Relaxed structures: F-43m CdSe(110) on Imma Zn2SnO4(100) [spinel (110)]

2 cells of CdSe(110) on 1 of Zn2SnO4(100), with [001] along [010]; the film is strained by +2.1% and +0.2% in the plane and −1.2% along its normal. The learned potential PET-MAD placed the film on the substrate, for up to three pairs of terminations. DFT then relaxed up to 6 Å on each side of the interface, with the rest of the substrate held and the rest of the film rigid, and the same atoms of each slab alone.

The interface (22 Cd, 64 O, 22 Se, 16 Sn and 32 Zn atoms), relaxed in r2SCAN+rVV10:
156
Lattice="6.236 0 0 0 8.6596 0 0 0 60.48" pbc="T T F"
O 4.678 8.449 6.586
O 1.559 8.485 6.629
Zn 4.679 6.546 6.791
Sn 0.044 0.073 7.864
Sn 3.076 0.074 7.862
O 3.232 6.504 8.009
O 6.124 6.5 8.009
O 0.079 2.069 8.096
O 3.04 2.07 8.096
Zn 1.561 5.753 8.377
Zn 4.679 2.835 8.456
O 4.678 8.624 9.34
Zn 1.561 2.143 9.45
O 1.56 8.603 9.383
Zn 4.676 6.604 9.613
O 1.56 4.321 9.668
O 4.676 4.372 9.667
Zn 4.676 1.171 10.979
O 0.1 2.283 11.042
O 3.015 2.283 11.042
O 3.209 6.367 11.044
O 6.143 6.367 11.043
Zn 1.559 7.493 11.014
Sn 3.12 4.318 11.061
Sn 6.234 4.318 11.059
O 1.559 4.324 12.442
O 4.677 4.335 12.442
Zn 1.559 2.165 12.539
Zn 4.677 6.495 12.539
O 1.559 0.006 12.636
O 4.677 8.654 12.636
Sn 0 0 14.035
Sn 3.118 0 14.035
O 0.106 2.038 14.035
O 3.013 2.038 14.035
Zn 4.677 3.108 14.035
Zn 1.559 5.552 14.035
O 3.224 6.622 14.035
O 6.13 6.622 14.035
O 1.559 0.006 15.435
O 4.677 8.654 15.435
Zn 1.559 2.165 15.531
Zn 4.677 6.495 15.531
O 1.559 4.324 15.628
O 4.677 4.335 15.628
Zn 4.677 1.222 17.028
O 0.106 2.292 17.028
O 3.013 2.292 17.028
Sn 0 4.33 17.028
Sn 3.118 4.33 17.028
O 3.224 6.368 17.028
O 6.13 6.368 17.028
Zn 1.559 7.438 17.028
O 1.559 4.324 18.427
O 4.677 4.335 18.427
Zn 1.559 2.165 18.524
Zn 4.677 6.495 18.524
O 1.559 0.006 18.621
O 4.677 8.654 18.621
Sn 0 0 20.02
Sn 3.118 0 20.02
O 0.106 2.038 20.02
O 3.013 2.038 20.02
Zn 4.677 3.108 20.02
Zn 1.559 5.552 20.02
O 3.224 6.622 20.02
O 6.13 6.622 20.02
O 1.559 0.006 21.419
O 4.677 8.654 21.419
Zn 1.559 2.165 21.516
Zn 4.677 6.495 21.516
O 1.559 4.324 21.613
O 4.677 4.335 21.613
Zn 4.677 1.222 23.012
O 0.106 2.292 23.012
O 3.013 2.292 23.012
Sn 0 4.33 23.012
Sn 3.118 4.33 23.012
O 3.224 6.368 23.012
O 6.13 6.368 23.012
Zn 1.559 7.438 23.012
O 1.559 4.324 24.411
O 4.677 4.335 24.411
Zn 1.559 2.165 24.508
Zn 4.677 6.495 24.508
O 1.559 0.006 24.605
O 4.677 8.654 24.605
O 0.096 2.031 25.995
O 3.023 2.03 26.015
Zn 4.676 3.139 26.003
Zn 1.562 5.516 26.034
O 3.225 6.623 26.012
O 6.133 6.623 25.997
Sn 0.001 8.652 25.991
Sn 3.117 8.651 25.983
O 1.563 0.028 27.383
O 4.672 0.017 27.387
Zn 1.572 2.226 27.477
O 1.589 4.287 27.612
Zn 4.657 6.518 27.604
O 4.649 4.234 27.659
Zn 1.564 7.167 28.619
Zn 4.663 1.491 28.658
O 6.154 6.362 28.896
O 0.133 2.231 28.984
Sn 0 4.364 29.032
O 3.204 6.372 28.965
O 2.976 2.214 29.113
Sn 3.141 4.375 29.142
O 1.542 4.183 30.363
O 4.727 4.199 30.394
Zn 1.519 2.162 30.45
Se 0.882 6.538 32.215
Cd 5.55 4.446 32.393
Se 0.579 2.017 32.599
Cd 5.663 8.376 33.105
Se 3.878 4.331 34.47
Cd 2.181 6.371 34.463
Cd 2.357 2.2 34.55
Se 3.701 8.583 34.718
Se 0.71 2.151 36.667
Cd 5.366 4.294 36.675
Se 0.695 6.44 36.677
Cd 5.438 8.629 36.75
Cd 2.264 2.126 38.817
Se 3.803 4.291 38.816
Cd 2.264 6.456 38.817
Se 3.803 8.621 38.816
Se 0.685 2.126 40.95
Se 0.685 6.456 40.95
Cd 5.382 4.291 40.95
Cd 5.382 8.621 40.95
Cd 2.264 2.126 43.084
Se 3.803 4.291 43.084
Cd 2.264 6.456 43.084
Se 3.803 8.621 43.084
Se 0.685 2.126 45.218
Cd 5.382 4.291 45.218
Se 0.685 6.456 45.218
Cd 5.382 8.621 45.218
Cd 2.264 2.126 47.352
Se 3.803 4.291 47.351
Cd 2.264 6.456 47.352
Se 3.803 8.621 47.351
Cd 5.424 4.302 49.427
Cd 5.424 8.632 49.427
Se 0.73 2.137 49.516
Se 0.73 6.467 49.516
Se 3.823 4.312 51.561
Se 3.823 8.642 51.561
Cd 2.284 2.147 51.724
Cd 2.284 6.477 51.724
Cd 5.856 4.314 53.177
Cd 5.856 8.644 53.177
Se 0.834 2.148 53.905
Se 0.834 6.478 53.905

The strained slab of F-43m CdSe(110) alone (22 Cd and 22 Se atoms), relaxed in r2SCAN+rVV10:
44
Lattice="6.236 0 0 0 8.6596 0 0 0 35.84" pbc="T T F"
Se 0.839 2.142 7.099
Se 0.84 6.473 7.099
Cd 5.861 4.309 7.825
Cd 5.859 8.637 7.829
Cd 2.288 2.139 9.28
Cd 2.287 6.47 9.28
Se 3.824 4.305 9.443
Se 3.825 8.633 9.447
Se 0.732 2.13 11.488
Se 0.732 6.459 11.488
Cd 5.425 4.294 11.575
Cd 5.428 8.624 11.576
Cd 2.267 2.118 13.652
Se 3.806 4.283 13.652
Cd 2.267 6.448 13.652
Se 3.806 8.613 13.652
Se 0.688 2.118 15.786
Cd 5.385 4.283 15.786
Se 0.688 6.448 15.786
Cd 5.385 8.613 15.786
Cd 2.267 2.118 17.92
Se 3.806 4.283 17.92
Cd 2.267 6.448 17.92
Se 3.806 8.613 17.92
Se 0.688 2.118 20.053
Cd 5.385 4.283 20.054
Se 0.688 6.448 20.053
Cd 5.385 8.613 20.054
Cd 2.267 2.118 22.188
Se 3.806 4.283 22.187
Cd 2.267 6.448 22.188
Se 3.806 8.613 22.187
Cd 5.427 4.294 24.263
Cd 5.427 8.624 24.263
Se 0.733 2.13 24.352
Se 0.733 6.459 24.352
Se 3.826 4.304 26.396
Se 3.826 8.634 26.396
Cd 2.287 2.139 26.56
Cd 2.287 6.469 26.56
Cd 5.859 4.306 28.013
Cd 5.859 8.636 28.013
Se 0.837 2.141 28.741
Se 0.837 6.47 28.741

The interface (22 Cd, 64 O, 22 Se, 16 Sn and 32 Zn atoms), relaxed in r2SCAN+rVV10:
156
Lattice="6.236 0 0 0 8.6596 0 0 0 60.48" pbc="T T F"
O 6.038 6.796 6.571
O 0.669 1.798 6.765
Sn 0.138 8.655 7.204
Zn 0.736 5.498 7.36
Zn 1.648 1.905 8.447
O 4.754 8.602 8.363
O 1.516 4.312 8.488
O 1.656 8.512 8.467
O 4.718 4.628 8.556
Zn 4.628 6.718 8.656
O 3.034 2.311 9.799
Zn 4.685 1.179 9.865
O 0.119 2.265 9.918
Sn 3.134 4.346 9.851
Sn 6.201 4.283 9.97
O 6.176 6.345 10.001
O 3.19 6.373 10.001
Zn 1.556 7.447 10.028
O 1.583 4.298 11.3
O 4.642 4.304 11.343
Zn 1.571 2.182 11.432
Zn 4.68 6.451 11.479
O 4.673 8.648 11.535
O 1.563 0.047 11.566
Sn 0 0 12.933
Sn 3.118 0 12.933
O 0.106 2.038 12.933
O 3.013 2.038 12.933
Zn 4.677 3.108 12.933
Zn 1.559 5.552 12.933
O 3.224 6.622 12.933
O 6.13 6.622 12.933
O 1.559 0.006 14.332
O 4.677 8.654 14.332
Zn 1.559 2.165 14.429
Zn 4.677 6.495 14.429
O 1.559 4.324 14.526
O 4.677 4.335 14.526
Zn 4.677 1.222 15.925
O 0.106 2.292 15.925
O 3.013 2.292 15.925
Sn 0 4.33 15.925
Sn 3.118 4.33 15.925
O 3.224 6.368 15.925
O 6.13 6.368 15.925
Zn 1.559 7.438 15.925
O 1.559 4.324 17.324
O 4.677 4.335 17.324
Zn 1.559 2.165 17.421
Zn 4.677 6.495 17.421
O 1.559 0.006 17.518
O 4.677 8.654 17.518
Sn 0 0 18.917
Sn 3.118 0 18.917
O 0.106 2.038 18.917
O 3.013 2.038 18.917
Zn 4.677 3.108 18.917
Zn 1.559 5.552 18.917
O 3.224 6.622 18.917
O 6.13 6.622 18.917
O 1.559 0.006 20.316
O 4.677 8.654 20.316
Zn 1.559 2.165 20.413
Zn 4.677 6.495 20.413
O 1.559 4.324 20.51
O 4.677 4.335 20.51
Zn 4.677 1.222 21.91
O 0.106 2.292 21.91
O 3.013 2.292 21.91
Sn 0 4.33 21.91
Sn 3.118 4.33 21.91
O 3.224 6.368 21.91
O 6.13 6.368 21.91
Zn 1.559 7.438 21.91
O 1.559 4.324 23.309
O 4.677 4.335 23.309
Zn 1.559 2.165 23.406
Zn 4.677 6.495 23.406
O 1.559 0.006 23.503
O 4.677 8.654 23.503
Sn 0 0 24.902
Sn 3.118 0 24.902
O 0.106 2.038 24.902
O 3.013 2.038 24.902
Zn 4.677 3.108 24.902
Zn 1.559 5.552 24.902
O 3.224 6.622 24.902
O 6.13 6.622 24.902
O 1.553 0.028 26.307
O 4.68 8.611 26.261
Zn 1.561 2.211 26.353
Zn 4.681 6.473 26.388
O 1.546 4.341 26.489
O 4.7 4.372 26.531
Zn 4.707 1.217 27.78
O 3.084 2.309 27.818
O 0.082 2.311 27.872
Sn 3.095 4.347 27.9
Sn 0.026 4.352 27.949
O 3.182 6.38 27.896
O 6.175 6.382 28.015
Zn 1.558 7.561 28.03
Zn 1.581 2.027 29.186
O 1.576 4.085 29.281
O 4.646 4.45 29.318
Zn 4.618 6.656 29.297
O 4.873 8.648 29.254
O 1.83 0.172 29.527
Sn 3.514 0.19 30.63
Zn 4.498 3.451 30.942
O 3.432 6.919 31.053
O 3.179 2.092 31.157
Cd 1.539 6.497 32.096
Se 6.104 8.644 32.31
Se 6.183 4.274 32.427
Cd 1.421 2.094 32.698
Se 2.982 6.395 34.446
Cd 4.68 8.453 34.518
Cd 4.578 4.296 34.601
Se 3.159 2.035 34.654
Cd 1.472 2.048 36.7
Se 6.2 4.236 36.689
Cd 1.528 6.392 36.653
Se 6.192 8.532 36.691
Se 3.071 2.053 38.811
Cd 4.61 4.218 38.812
Se 3.071 6.383 38.811
Cd 4.61 8.547 38.812
Cd 1.492 2.053 40.946
Se 6.189 4.218 40.945
Cd 1.492 6.383 40.946
Se 6.189 8.547 40.945
Se 3.071 2.053 43.079
Cd 4.61 4.218 43.079
Se 3.071 6.383 43.079
Cd 4.61 8.547 43.079
Cd 1.492 2.053 45.213
Se 6.189 4.218 45.212
Cd 1.492 6.383 45.213
Se 6.189 8.547 45.212
Se 3.071 2.053 47.346
Cd 4.61 4.218 47.347
Se 3.071 6.383 47.346
Cd 4.61 8.547 47.347
Cd 1.45 2.064 49.422
Cd 1.45 6.394 49.422
Se 6.144 4.229 49.511
Se 6.144 8.559 49.511
Se 3.051 2.074 51.556
Se 3.051 6.404 51.556
Cd 4.59 4.239 51.72
Cd 4.59 8.569 51.72
Cd 1.018 2.076 53.172
Cd 1.018 6.406 53.172
Se 6.04 4.24 53.9
Se 6.04 8.57 53.9
